Relaxed point defects in NaLiSc2Te4 (P-3m1)

Each is one defect in a periodic cell, named by the atoms that it adds and removes. Nearby atoms may have rearranged, and its site needn't be the most stable one. Unless it was free, the lattice is the bulk crystal's, which may come from another functional.

One Te vacancy (Li7Na7Sc14Te27, charge +2), relaxed in r2SCAN+rVV10:
55
Lattice="8.3184 7.2039 0 -2.0796 10.8059 0 0 0 14.4439" pbc="T T T"
Na 0 -0.001 0.047
Na 2.071 3.599 0.044
Na 0.065 7.139 0.039
Na 4.182 7.283 0.043
Na 1.989 10.793 0.042
Na 6.241 10.798 0.043
Na 4.164 14.401 0.111
Te -0.004 2.398 2.082
Te 2.105 6.004 2.089
Te 6.233 6.015 2.081
Te -0.015 9.576 2.091
Te 4.14 9.626 2.088
Te 2.063 13.197 2.084
Te 6.254 13.194 2.079
Sc 4.164 14.405 3.732
Sc 2.079 3.599 3.757
Sc 0.02 7.174 3.77
Sc 4.174 7.23 3.767
Sc 2.045 10.8 3.769
Sc 6.24 10.802 3.757
Sc 6.238 18.006 3.759
Te 4.191 4.815 5.434
Te 4.131 12.023 5.436
Te 6.24 15.573 5.437
Te 0.005 4.776 5.504
Te 2.083 8.403 5.473
Te 6.262 8.418 5.505
Te -0.028 12.016 5.506
Li 2.24 3.698 7.062
Li 6.065 10.888 7.064
Li 6.232 17.814 7.069
Li -0.002 7.21 7.159
Li 4.168 7.179 7.152
Li 2.102 10.811 7.151
Li 4.165 14.41 7.153
Te 2.088 5.962 8.969
Te 6.285 6.032 8.982
Te -0.044 9.616 8.966
Te 4.178 9.626 8.975
Te 6.234 13.139 8.987
Te 2.033 13.24 8.978
Sc 0.043 7.154 10.661
Sc 4.187 7.265 10.662
Sc 2.004 10.8 10.652
Sc 4.159 14.406 10.656
Sc 2.329 3.76 10.81
Sc 5.989 10.937 10.813
Sc 6.243 17.719 10.809
Te 0.007 4.717 12.244
Te -0.08 12.058 12.241
Te 2.081 8.41 12.34
Te 6.315 8.446 12.25
Te 4.263 4.88 12.436
Te 4.04 12.052 12.43
Te 6.261 15.485 12.431

One Te vacancy (Li7Na7Sc14Te27, charge +1, atomic moments summing to 0.6 μB), relaxed in r2SCAN+rVV10:
55
Lattice="8.3184 7.2039 0 -2.0796 10.8059 0 0 0 14.4439" pbc="T T T"
Na 2.067 3.606 0.001
Na 8.315 7.211 0.009
Na 4.181 7.3 0.004
Na 1.977 10.787 0.005
Na 6.246 10.805 0.003
Na 4.167 14.403 0.09
Te -0.004 2.398 2.076
Te 2.108 5.997 2.084
Te 6.234 6.023 2.077
Te -0.02 9.578 2.085
Te 4.143 9.628 2.083
Te 2.056 13.195 2.077
Te 6.26 13.189 2.076
Sc 4.163 14.401 3.735
Sc 0 -0.001 3.762
Sc 2.076 3.596 3.761
Sc 0.025 7.172 3.77
Sc 4.173 7.233 3.77
Sc 2.044 10.796 3.769
Sc 6.241 10.797 3.761
Te 4.189 4.814 5.435
Te 4.131 12.015 5.437
Te 6.245 15.572 5.436
Te 0.006 4.774 5.501
Te 2.082 8.4 5.475
Te 6.262 8.416 5.504
Te -0.024 12.016 5.504
Li 2.252 3.708 7.103
Li 6.059 10.896 7.102
Li 6.233 17.797 7.101
Li 0.003 7.206 7.195
Li 4.155 7.175 7.191
Li 2.089 10.799 7.179
Li 4.17 14.407 7.188
Te 2.083 5.958 8.977
Te 6.286 6.028 8.976
Te -0.048 9.614 8.963
Te 4.173 9.62 8.963
Te 6.248 13.136 8.983
Te 2.039 13.229 8.964
Sc 0.025 7.173 10.66
Sc 4.183 7.259 10.661
Sc 2.016 10.808 10.652
Sc 4.152 14.403 10.665
Sc 2.345 3.744 10.809
Sc 5.978 10.935 10.805
Sc 6.248 17.727 10.812
Te 0.005 4.733 12.24
Te 2.086 8.415 12.343
Te 6.304 8.448 12.253
Te -0.076 12.053 12.252
Te 4.266 4.894 12.449
Te 4.039 12.051 12.447
Te 6.263 15.5 12.451
Na 0.079 7.134 14.441

One interstitial Te atom (Li7Na7Sc14Te29, charge -2), loosely relaxed in r2SCAN+rVV10:
57
Lattice="8.3184 7.2039 0 -2.0796 10.8059 0 0 0 14.4439" pbc="T T T"
Na 0.021 7.029 0.043
Na 6.077 10.895 0.034
Na 4.314 14.505 0.043
Na 4.161 7.201 0.095
Te 0.005 12.022 1.546
Te 2.129 5.913 2.131
Te 6.267 6.08 2.142
Te 4.051 9.606 2.112
Te -0.518 2.687 2.241
Te -0.053 9.019 2.256
Te 6.244 13.203 2.271
Te 2.63 13.451 2.256
Sc 2.1 3.395 3.509
Sc -1.909 10.94 3.503
Sc 1.873 10.889 3.505
Sc 4.17 7.215 3.828
Sc 0.046 6.953 4.02
Sc 6.003 10.899 4.026
Sc 4.345 14.584 4.04
Te 4.133 4.835 5.506
Te 2.118 8.424 5.491
Te 6.233 8.375 5.509
Te -0.005 12.022 5.471
Te -0.006 4.651 5.635
Te 4.02 12.093 5.644
Te 6.389 15.685 5.626
Li -0.014 0.074 7.111
Li 2.151 3.579 7.119
Li 4.156 7.22 7.149
Li 2.013 10.759 7.105
Li 0.088 7.154 7.228
Li 6.141 10.769 7.226
Li 4.18 14.494 7.237
Te -0.01 2.397 8.999
Te 2.093 6.001 9.008
Te 6.237 6.013 9.007
Te 0.004 9.597 8.994
Te 4.153 9.592 9.007
Te 2.087 13.212 8.997
Te 6.239 13.206 9.01
Sc 0.002 0.006 10.659
Sc 2.089 3.594 10.658
Sc 0.014 7.194 10.675
Sc 4.163 7.201 10.697
Sc 2.07 10.799 10.658
Sc 6.224 10.8 10.677
Sc 4.168 14.425 10.677
Te 0.003 12 12.257
Te -0.011 4.78 12.352
Te 4.184 4.801 12.379
Te 2.077 8.384 12.377
Te 6.234 8.416 12.377
Te 4.149 12.035 12.354
Te 6.278 15.606 12.356
Na 2.089 3.742 14.393
Na 8.194 7.145 14.418
Na 2.186 10.729 14.398

One interstitial Te atom (Li7Na7Sc14Te29, charge -1, atomic moments summing to 0.7 μB), relaxed in r2SCAN+rVV10:
57
Lattice="8.3184 7.2039 0 -2.0796 10.8059 0 0 0 14.4439" pbc="T T T"
Na 6.102 10.893 0.004
Na 4.342 14.541 -0.001
Na 4.143 7.186 0.07
Te 0.192 11.795 1.682
Te 2.098 5.933 2.15
Te -0.273 8.976 2.111
Te 4.059 9.611 2.097
Te -0.41 2.637 2.158
Te 6.238 6.101 2.152
Te 2.548 13.537 2.164
Te 6.211 13.208 2.252
Sc 2.109 3.439 3.621
Sc -1.959 10.893 3.606
Sc 1.983 10.87 3.645
Sc 4.161 7.219 3.822
Sc 0.044 7.014 4.018
Sc 6.077 10.876 3.952
Sc 4.294 14.557 4.016
Te 4.119 4.833 5.516
Te 2.099 8.444 5.492
Te 6.24 8.392 5.492
Te -0.002 12.01 5.516
Te 0.01 4.677 5.59
Te 4.054 12.064 5.592
Te 6.344 15.69 5.612
Li 2.126 3.59 7.197
Li 4.16 7.232 7.183
Li 8.288 7.265 7.183
Li 2.047 10.786 7.184
Li 6.156 10.781 7.231
Li 0.05 7.182 7.264
Li 4.157 14.472 7.258
Te -0.007 2.405 8.99
Te 2.085 6.005 8.998
Te 6.231 6.024 8.996
Te -0.002 9.608 8.993
Te 4.147 9.598 8.998
Te 2.085 13.214 8.994
Te 6.234 13.214 8.99
Sc -0.004 0.018 10.667
Sc 2.091 3.599 10.662
Sc 0.004 7.197 10.666
Sc 4.157 7.199 10.69
Sc 2.068 10.807 10.664
Sc 6.225 10.804 10.663
Sc 4.166 14.445 10.671
Te -0.006 4.771 12.338
Te 0.002 12.014 12.296
Te 4.168 12.055 12.332
Te 6.281 15.621 12.349
Te 4.172 4.802 12.38
Te 2.075 8.384 12.363
Te 6.222 8.423 12.367
Na 2.284 10.729 14.33
Na 2.063 3.657 14.441
Na 0.053 6.979 14.403
Na 8.184 7.226 14.421

One interstitial Sc atom (Li7Na7Sc15Te28, charge +3), relaxed in r2SCAN+rVV10:
57
Lattice="8.3184 7.2039 0 -2.0796 10.8059 0 0 0 14.4439" pbc="T T T"
Te 0.031 2.365 1.98
Te 2.103 6.012 2.014
Te 6.206 5.992 1.981
Te -0.025 9.602 2.013
Te 4.172 9.634 1.986
Te 6.253 13.174 2.006
Te 2.082 13.203 2.122
Sc 2.007 3.658 3.619
Sc 8.227 7.15 3.631
Sc 4.176 7.305 3.629
Sc 2.063 10.701 3.625
Sc 6.339 10.737 3.634
Sc 4.263 14.434 3.619
Sc 0.006 7.192 3.664
Te -0.024 4.804 5.371
Te 4.173 4.937 5.408
Te 2.095 8.36 5.362
Te 6.248 8.395 5.388
Te -0.111 11.938 5.419
Te 4.28 11.944 5.407
Te 6.286 15.623 5.361
Sc 2.084 13.208 6.258
Li 0.005 7.2 7.227
Li 8.226 7.18 7.286
Li 4.178 7.293 7.281
Li 6.305 10.741 7.283
Li 1.604 3.883 7.385
Li 2.053 10.241 7.366
Li 4.647 14.702 7.361
Te -0.027 2.384 8.991
Te 2.08 6.048 8.977
Te 6.227 6.034 8.987
Te -0.049 9.586 8.977
Te 4.174 9.599 8.983
Te 2.07 13.206 8.972
Te 6.267 13.183 8.971
Sc 2.011 3.654 10.694
Sc -0.006 7.204 10.686
Sc 4.16 7.207 10.697
Sc 8.313 7.21 10.699
Sc 2.061 10.729 10.692
Sc 6.225 10.807 10.695
Sc 4.23 14.444 10.691
Te 4.166 4.779 12.309
Te 0.016 12.027 12.311
Te 4.129 12.018 12.307
Te -0.006 4.809 12.367
Te 2.076 8.405 12.365
Te 6.239 8.407 12.359
Te 6.246 15.606 12.366
Na 4.152 7.188 14.344
Na -2.069 10.803 14.345
Na 6.225 10.81 14.346
Na 2.128 3.599 14.373
Na 0.014 7.203 14.385
Na 2.054 10.849 14.381
Na 4.133 14.363 14.376

One interstitial Sc atom (Li7Na7Sc15Te28, charge +2, atomic moments summing to 0.6 μB), relaxed in r2SCAN+rVV10:
57
Lattice="8.3184 7.2039 0 -2.0796 10.8059 0 0 0 14.4439" pbc="T T T"
Te 0.026 2.366 1.978
Te 2.096 6.007 2.016
Te 6.214 5.984 1.985
Te -0.005 9.591 2.003
Te 4.157 9.62 1.973
Te 6.25 13.181 2.008
Te 2.081 13.216 2.106
Sc 1.993 3.651 3.63
Sc 8.263 7.16 3.632
Sc 4.183 7.315 3.625
Sc 6.304 10.743 3.639
Sc 4.257 14.435 3.634
Sc 0.011 7.208 3.666
Sc 2.067 10.767 3.697
Te -0.019 4.808 5.374
Te 4.178 4.939 5.409
Te 2.094 8.358 5.377
Te 6.237 8.397 5.397
Te -0.15 11.943 5.425
Te 4.317 11.952 5.409
Te 6.289 15.631 5.372
Sc 2.082 13.192 6.221
Li 0.006 7.2 7.196
Li 4.174 7.296 7.247
Li 1.615 3.869 7.349
Li 8.213 7.178 7.255
Li 2.057 10.256 7.333
Li 6.318 10.743 7.252
Li 4.633 14.683 7.323
Te -0.027 2.385 8.992
Te 2.077 6.04 8.975
Te 6.23 6.024 8.984
Te -0.044 9.583 8.975
Te 4.173 9.598 8.982
Te 2.07 13.198 8.971
Te 6.265 13.185 8.971
Sc 2.018 3.645 10.689
Sc -0.005 7.203 10.681
Sc 4.161 7.203 10.69
Sc 8.316 7.208 10.694
Sc 2.061 10.735 10.689
Sc 6.225 10.807 10.692
Sc 4.221 14.436 10.686
Te 4.164 4.783 12.309
Te 0.011 12.025 12.314
Te 4.134 12.013 12.311
Te -0.004 4.806 12.364
Te 2.079 8.4 12.359
Te 6.24 8.403 12.357
Te 6.247 15.604 12.36
Na 2.124 3.6 14.396
Na 0.013 7.203 14.409
Na 4.152 7.191 14.379
Na -2.064 10.789 14.382
Na 2.053 10.843 14.411
Na 6.226 10.804 14.384
Na 4.137 14.362 14.399

Te in place of one Na atom (Li7Na6Sc14Te29, charge +1), loosely relaxed in r2SCAN+rVV10:
56
Lattice="8.3184 7.2039 0 -2.0796 10.8059 0 0 0 14.4439" pbc="T T T"
Na 2.038 3.536 0.035
Na 2.04 10.825 0.029
Na 6.247 10.865 0.044
Na 4.182 7.14 0.093
Na 0.061 7.196 0.058
Na 4.124 14.434 0.09
Te -0.062 2.339 2.065
Te 2.04 5.969 2.109
Te -0.071 9.588 2.072
Te 4.12 9.578 2.081
Te 2.045 13.181 2.103
Te 6.201 13.198 2.102
Te 6.112 5.918 2.324
Sc 2.033 3.567 3.769
Sc -0.041 7.194 3.768
Sc 4.084 7.195 3.834
Sc 8.271 7.168 3.785
Sc 2.04 10.778 3.755
Sc 6.209 10.771 3.758
Sc 4.109 14.33 3.844
Te -0.03 4.787 5.458
Te 4.1 4.772 5.502
Te 2.034 8.409 5.492
Te 6.217 8.398 5.487
Te 4.135 11.948 5.494
Te -0.033 11.98 5.458
Te 6.216 15.582 5.494
Li 2.061 3.552 7.14
Li -0.022 7.235 7.148
Li 4.219 7.222 7.185
Li 8.313 7.204 7.185
Li 2.089 10.795 7.163
Li 6.251 10.788 7.157
Li 4.136 14.438 7.172
Te 2.129 6.013 8.894
Te 2.105 13.221 8.905
Te 0.031 2.445 8.972
Te 6.296 6.031 9.021
Te 0.057 9.646 8.957
Te 4.283 9.613 9.038
Te 6.285 13.345 9.017
Sc 2.129 3.619 10.63
Sc 4.133 7.137 10.625
Sc 0.211 7.253 10.606
Sc 2.17 10.833 10.636
Sc 6.336 11.014 10.609
Sc 4.061 14.406 10.619
Sc -1.939 10.896 10.664
Te 0.074 4.876 12.349
Te 6.155 8.504 12.296
Te 0.162 12.088 12.258
Te 6.273 15.515 12.314
Te 4.191 4.823 12.375
Te 2.145 8.437 12.364
Te 4.221 12.04 12.354
Te 7.774 6.903 13.955

Te in place of one Na atom (Li7Na6Sc14Te29, charge +3), relaxed in r2SCAN+rVV10:
56
Lattice="8.3184 7.2039 0 -2.0796 10.8059 0 0 0 14.4439" pbc="T T T"
Na 2.094 3.671 0.001
Na 0.04 7.158 0.003
Na 4.097 7.178 0
Te 0.002 2.375 1.988
Te 6.263 6.021 1.997
Te -0.011 9.615 2.011
Te 4.135 9.617 2.045
Te 2.079 6.006 2.077
Te 2.11 13.232 2.052
Te 6.245 13.179 2.054
Sc 2.182 3.624 3.762
Sc -0.027 7.117 3.761
Sc 4.111 7.284 3.754
Sc -2.067 10.807 3.826
Sc 6.166 10.796 3.756
Sc 2.109 10.884 3.756
Sc 4.212 14.357 3.763
Te 0.012 4.742 5.387
Te 4.226 4.844 5.389
Te 6.233 8.41 5.442
Te 2.027 8.451 5.393
Te 0.01 12.034 5.447
Te 6.255 15.604 5.445
Te 4.161 12.008 5.477
Li 0.003 0.001 7.216
Li 2.086 3.592 7.208
Li -0.017 7.211 7.212
Li 4.173 7.219 7.209
Li 2.071 10.794 7.223
Li 6.261 10.803 7.22
Li 4.159 14.422 7.226
Te -0.013 2.408 8.986
Te 2.081 6.006 8.956
Te 6.233 5.98 8.986
Te 0.011 9.605 8.991
Te 4.216 9.561 9.038
Te 2.017 13.168 9.048
Te 6.232 13.269 9.044
Sc 8.312 7.205 10.607
Sc 2.03 3.659 10.668
Sc 4.134 7.129 10.676
Sc 0.073 7.22 10.677
Sc 2.132 10.726 10.677
Sc 6.27 10.893 10.671
Sc 4.065 14.389 10.669
Te 4.163 12.006 12.35
Te -0.004 4.835 12.374
Te 4.135 4.78 12.375
Te 2.11 8.395 12.383
Te 6.255 8.395 12.419
Te -0.02 11.994 12.437
Te 6.239 15.64 12.439
Te -2.072 10.811 14.438
Na 2.147 10.832 14.43
Na 6.199 10.856 14.422
Na 4.149 14.347 14.426

Te in place of one Na atom (Li7Na6Sc14Te29, charge -1), loosely relaxed in r2SCAN+rVV10:
56
Lattice="8.3184 7.2039 0 -2.0796 10.8059 0 0 0 14.4439" pbc="T T T"
Te -1.144 10.252 0.574
Te -0.056 2.578 2.126
Te 2.025 5.961 2.078
Te 6.029 5.99 2.1
Te 4.182 9.659 2.092
Te 2.055 13.21 2.069
Te 6.195 13.25 2.093
Te 0.431 9.367 2.608
Sc -2.028 10.787 3.43
Sc 2.06 3.598 3.784
Sc 4.102 7.218 3.779
Sc 6.219 10.783 3.805
Sc 4.133 14.496 3.781
Sc -0.076 6.919 3.897
Sc 2.285 11.033 3.903
Te 2.03 8.438 5.436
Te 6.254 8.38 5.402
Te -0.011 12.026 5.436
Te 6.207 15.648 5.406
Te 4.117 4.827 5.492
Te -0.008 4.72 5.6
Te 4.239 12.094 5.573
Li 8.295 7.226 7.124
Li 2.103 3.561 7.219
Li -0.051 7.24 7.23
Li 4.191 7.22 7.213
Li 6.233 10.713 7.249
Li 2.017 10.83 7.224
Li 4.151 14.511 7.211
Te -0.033 2.41 8.943
Te 2.071 6.046 8.921
Te 6.203 6.03 8.94
Te -0.029 9.619 8.918
Te 4.132 9.608 8.94
Te 2.064 13.224 8.906
Te 6.215 13.192 8.927
Sc 2.063 3.658 10.592
Sc -0.032 7.212 10.611
Sc 8.292 7.217 10.637
Sc 2.046 10.834 10.622
Sc 4.122 14.403 10.592
Sc 4.144 7.232 10.667
Sc 6.212 10.8 10.655
Te 0.004 12.089 12.168
Te 6.184 15.559 12.165
Te -0.018 4.827 12.31
Te 4.131 4.807 12.317
Te 2.036 8.429 12.328
Te 6.249 8.401 12.343
Te 4.131 12.027 12.322
Na 2.01 3.53 14.397
Na 4.13 7.237 14.403
Na -0.092 7.268 14.411
Na 6.231 10.805 14.402
Na 1.972 10.853 14.406
Na 4.194 14.513 14.397

Te in place of one Na atom (Li7Na6Sc14Te29, charge -3), loosely relaxed in r2SCAN+rVV10:
56
Lattice="8.3184 7.2039 0 -2.0796 10.8059 0 0 0 14.4439" pbc="T T T"
Na 4.358 7.196 -0.001
Na -0.079 7.382 0
Na 1.941 10.809 0.005
Te -0.005 2.372 2.093
Te 2.068 5.999 2.069
Te 4.145 9.59 2.089
Te 2.084 13.2 2.086
Te 6.235 13.219 2.089
Te 6.147 5.957 2.295
Te 0.067 9.579 2.267
Sc 2.047 3.579 3.755
Sc 0.016 7.194 3.81
Sc 4.125 7.186 3.829
Sc 2.115 10.797 3.823
Sc 6.266 10.785 3.75
Sc 4.133 14.386 3.822
Sc 6.234 18.002 3.787
Te -0.002 4.786 5.477
Te 4.116 4.775 5.513
Te 2.091 8.394 5.531
Te 6.242 8.412 5.489
Te 0 12.007 5.48
Te 4.19 11.992 5.48
Te 6.234 15.606 5.5
Li 2.024 3.563 7.209
Li -0.014 7.243 7.221
Li 4.212 7.191 7.23
Li 2.041 10.8 7.231
Li 6.273 10.792 7.211
Li 4.149 14.447 7.215
Li 8.311 7.22 7.331
Te 6.231 13.215 8.846
Te 2.108 6.002 8.869
Te 4.13 9.644 8.883
Te 2.058 13.205 8.857
Te -0.011 2.365 9.037
Te 6.253 6.056 9.027
Te -0.043 9.642 9.012
Sc 2.093 3.651 10.603
Sc 0.084 7.175 10.566
Sc 4.116 7.269 10.625
Sc 2.091 10.836 10.622
Sc 6.213 10.897 10.581
Sc 4.071 14.373 10.55
Sc 6.209 17.965 11.067
Te 6.238 15.21 12.08
Te 6.03 8.625 12.231
Te 0.183 12.165 12.24
Te 0.025 4.816 12.327
Te 4.174 4.859 12.318
Te 2.052 8.429 12.348
Te 4.128 12.047 12.336
Te 6.168 17.466 14.034
Na 2.059 3.576 14.424
Na 6.258 10.811 14.436
Na 4.232 14.594 14.436

Te in place of one Li atom (Li6Na7Sc14Te29, charge +1), loosely relaxed in r2SCAN+rVV10:
56
Lattice="8.3184 7.2039 0 -2.0796 10.8059 0 0 0 14.4439" pbc="T T T"
Na 2.102 3.584 0.007
Na -0.041 7.228 0.003
Na 2.054 10.799 0.025
Na 6.251 10.752 0.026
Te 2.091 5.947 2.038
Te 6.228 13.13 2.019
Te 0.008 2.334 2.091
Te 6.226 5.97 2.067
Te 4.163 9.547 2.092
Te -0.007 9.562 2.067
Te 2.053 13.139 2.066
Sc 2.081 3.568 3.739
Sc 0.01 7.117 3.693
Sc 4.14 7.133 3.748
Sc 2.082 10.731 3.748
Sc 6.254 10.772 3.735
Sc 4.143 14.326 3.687
Sc 6.232 17.921 3.747
Te 6.233 15.41 5.302
Te 0.008 4.749 5.433
Te 4.161 4.745 5.433
Te 2.068 8.347 5.434
Te 4.163 11.95 5.425
Te 6.237 8.357 5.482
Te 0.004 11.955 5.487
Li 0.025 7.072 7.143
Li 4.129 14.301 7.135
Li 2.114 3.656 7.201
Li 4.074 7.225 7.161
Li 2.16 10.837 7.168
Li 6.214 10.864 7.188
Te 6.262 17.828 7.7
Te 6.048 5.935 8.954
Te 2.103 6.044 9.004
Te 0.21 9.481 8.96
Te 4.156 9.681 8.984
Te 2.075 13.245 8.998
Te 6.207 13.279 8.977
Te -0.002 2.811 9.074
Sc -0.001 0.212 10.561
Sc -0.04 7.132 10.736
Sc 4.091 7.357 10.721
Sc 2.127 10.939 10.731
Sc 6.214 10.889 10.731
Sc 4.179 14.386 10.736
Sc 2.119 3.694 10.752
Te 6.243 8.457 12.338
Te 0.001 12.057 12.341
Te 6.244 15.724 12.27
Te 4.202 4.901 12.353
Te 2.032 8.483 12.354
Te 4.157 12.064 12.443
Te 0.001 4.845 12.455
Na 4.155 7.222 14.44
Na 8.317 7.205 14.415
Na 4.185 14.465 14.442

Te in place of one Li atom (Li6Na7Sc14Te29, charge +3), relaxed in r2SCAN+rVV10:
56
Lattice="8.3184 7.2039 0 -2.0796 10.8059 0 0 0 14.4439" pbc="T T T"
Na 0.001 0 0.008
Na 2.083 10.785 0.015
Na 6.254 10.819 0.013
Na 4.139 14.411 0.014
Te 2.077 6.001 2.045
Te -0.008 2.419 2.072
Te 6.217 5.982 2.071
Te 0.014 9.59 2.073
Te 4.209 9.573 2.114
Te 2.028 13.167 2.12
Te 6.225 13.257 2.125
Sc 8.313 7.201 3.633
Sc 2.042 3.654 3.736
Sc 4.126 7.133 3.74
Sc 0.072 7.205 3.744
Sc 2.141 10.721 3.74
Sc 6.268 10.893 3.738
Sc 4.059 14.384 3.734
Te 4.159 12.007 5.442
Te 0.002 4.823 5.468
Te 4.136 4.789 5.47
Te 2.1 8.391 5.476
Te 6.205 8.419 5.457
Te 0.025 12.011 5.458
Te 6.235 15.581 5.466
Li 2.089 3.661 7.223
Li 0.045 7.142 7.227
Li 4.09 7.176 7.225
Te -2.078 10.799 7.218
Li 2.166 10.831 7.212
Li 6.193 10.858 7.21
Li 4.13 14.333 7.206
Te 0 2.423 8.967
Te 2.077 5.999 8.991
Te 6.213 5.995 8.976
Te 0.032 9.587 8.977
Te 4.137 9.615 8.958
Te 2.1 13.217 8.964
Te 6.233 13.185 8.964
Sc 2.174 3.622 10.701
Sc -0.034 7.112 10.699
Sc 4.095 7.285 10.698
Sc 6.168 10.802 10.692
Sc 2.11 10.874 10.698
Sc 4.194 14.355 10.7
Sc -2.076 10.806 10.803
Te 0.013 4.748 12.323
Te 4.205 4.838 12.323
Te 2.025 8.432 12.33
Te 6.226 8.416 12.372
Te 0.017 12.026 12.374
Te 4.162 12.007 12.397
Te 6.244 15.591 12.374
Na 2.099 3.596 14.431
Na -0.019 7.187 14.433
Na 4.154 7.223 14.428

Te in place of one Li atom (Li6Na7Sc14Te29, charge -1), loosely relaxed in r2SCAN+rVV10:
56
Lattice="8.3184 7.2039 0 -2.0796 10.8059 0 0 0 14.4439" pbc="T T T"
Na 4.147 7.226 0
Na 2.066 10.826 0.001
Na 6.251 10.752 0.013
Te 2.101 5.951 2.022
Te 6.236 5.996 2.048
Te -0.007 9.584 2.04
Te 6.228 13.123 1.98
Te 2.076 13.17 2.003
Te 0.005 2.342 2.073
Te 4.142 9.577 2.053
Sc 2.106 3.553 3.727
Sc 0.007 7.125 3.654
Sc 4.166 7.181 3.743
Sc 6.237 10.737 3.731
Sc 2.059 10.786 3.73
Sc 4.148 14.346 3.655
Sc 6.243 17.954 3.79
Te 6.232 15.423 5.223
Te 0.013 4.76 5.405
Te 4.162 4.762 5.413
Te 2.058 8.367 5.402
Te 6.231 8.369 5.442
Te 0.039 11.991 5.409
Te 4.176 11.981 5.413
Li 2.063 3.562 7.215
Li -0.045 7.088 7.169
Li 4.031 7.281 7.187
Li 6.273 10.836 7.22
Li 2.233 10.871 7.161
Li 4.139 14.391 7.193
Te -1.896 10.047 8.084
Te 2.017 5.984 9.005
Te 5.766 5.954 9.021
Te 0.597 9.44 9
Te 4.242 9.673 9.025
Te 2.046 13.211 9.011
Te 6.19 13.31 9.012
Te -0.024 2.658 9.061
Sc 8.258 7.326 10.611
Sc 2.049 3.66 10.735
Sc 0.021 7.175 10.727
Sc 6.253 10.885 10.728
Sc 4.102 14.453 10.717
Sc 4.071 7.305 10.763
Sc 2.181 10.944 10.785
Te 6.228 15.699 12.269
Te 4.132 4.854 12.424
Te 2.033 8.474 12.438
Te 6.204 8.465 12.389
Te -0.013 12.036 12.352
Te 0.006 4.857 12.452
Te 4.197 12.095 12.451
Na 2.073 3.573 14.441
Na -0.041 7.234 14.44
Na 8.31 7.209 14.402
Na 4.182 14.484 14.423

Te in place of one Li atom (Li6Na7Sc14Te29, charge -3), loosely relaxed in r2SCAN+rVV10:
56
Lattice="8.3184 7.2039 0 -2.0796 10.8059 0 0 0 14.4439" pbc="T T T"
Na 2.027 3.507 0.005
Te 6.244 13.17 1.948
Te 2.083 5.968 1.989
Te 4.12 9.627 1.964
Te 2.099 13.208 1.984
Te 0.01 2.315 2.135
Te 6.292 6.034 2.106
Te -0.057 9.626 2.116
Sc 2.128 3.586 3.72
Sc 0.021 7.148 3.685
Sc 4.126 7.23 3.682
Sc 2.082 10.821 3.71
Sc 6.217 10.824 3.675
Sc 4.176 14.377 3.684
Sc 6.234 17.983 4.044
Te 6.047 8.536 5.31
Te 6.261 15.344 5.316
Te 0.027 4.785 5.41
Te 4.186 4.819 5.405
Te 2.075 8.387 5.404
Te 4.165 12.007 5.429
Te 0.174 12.081 5.409
Li 4.15 7.236 7.246
Li 6.269 10.866 7.25
Li 2.141 3.614 7.251
Li -0.002 7.149 7.258
Li 2.164 10.776 7.258
Li 4.12 14.403 7.266
Te 8.116 7.035 7.415
Te 2.069 6.001 9.027
Te 4.244 9.593 9.041
Te 2.061 13.146 9.043
Te 6.2 13.263 9.037
Te 0.04 2.733 9.078
Te 0.337 9.441 9.066
Te 5.834 5.78 9.17
Sc 6.223 17.994 10.227
Sc 0.043 7.211 10.749
Sc 6.268 10.858 10.741
Sc 2.086 3.634 10.784
Sc 4.107 7.183 10.798
Sc 2.129 10.772 10.763
Sc 4.094 14.354 10.793
Te 6.315 8.377 12.287
Te -0.063 11.955 12.28
Te 6.235 15.694 12.262
Te 0.013 4.83 12.478
Te 4.125 4.778 12.533
Te 2.071 8.4 12.511
Te 4.183 11.981 12.471
Na 4.235 7.215 14.439
Na -0.044 7.267 14.439
Na 6.289 10.707 14.428
Na -2.079 10.803 14.393
Na 1.988 10.836 14.432
Na 4.219 14.458 14.427

Te in place of one Li atom (Li6Na7Sc14Te29, charge +2, atomic moments summing to 0.6 μB), relaxed in r2SCAN+rVV10:
56
Lattice="8.3184 7.2039 0 -2.0796 10.8059 0 0 0 14.4439" pbc="T T T"
Na -2.08 10.804 0.006
Na 2.078 10.79 0.015
Na 6.265 10.788 0.014
Na 4.148 14.43 0.004
Te 2.08 5.969 2.036
Te 6.229 13.178 2.04
Te 0.001 2.36 2.093
Te 6.214 5.964 2.07
Te 4.197 9.547 2.111
Te 0.01 9.57 2.073
Te 2.034 13.138 2.104
Sc 2.053 3.617 3.733
Sc 4.123 7.112 3.743
Sc 0.027 7.153 3.712
Sc 2.127 10.703 3.744
Sc 6.273 10.85 3.73
Sc 4.108 14.339 3.704
Sc 6.231 17.927 3.69
Te 6.232 15.424 5.34
Te 4.159 11.968 5.438
Te 0.007 4.779 5.458
Te 4.146 4.758 5.452
Te 2.082 8.357 5.458
Te 6.215 8.387 5.467
Te 0.021 11.98 5.474
Li 2.097 3.673 7.236
Li 0.028 7.124 7.203
Li 4.076 7.19 7.215
Li 2.16 10.823 7.21
Li 6.209 10.87 7.22
Li 4.139 14.323 7.187
Te 6.238 17.983 7.24
Te 2.078 6.039 8.999
Te 6.203 6.017 8.966
Te 0.033 9.608 8.974
Te 4.153 9.648 8.976
Te 2.092 13.247 8.98
Te 6.229 13.229 8.974
Te 0.003 2.592 9.092
Sc 0.003 0.085 10.738
Sc 2.132 3.668 10.732
Sc -0.041 7.148 10.711
Sc 4.104 7.31 10.698
Sc 2.12 10.903 10.699
Sc 6.206 10.854 10.724
Sc 4.187 14.383 10.708
Te 4.207 4.872 12.336
Te 2.034 8.464 12.329
Te 6.237 15.653 12.345
Te 0.008 4.825 12.403
Te 6.232 8.437 12.37
Te 0.015 12.043 12.37
Te 4.158 12.04 12.413
Na 2.097 3.588 14.44
Na -0.028 7.218 14.432
Na 4.155 7.22 14.429
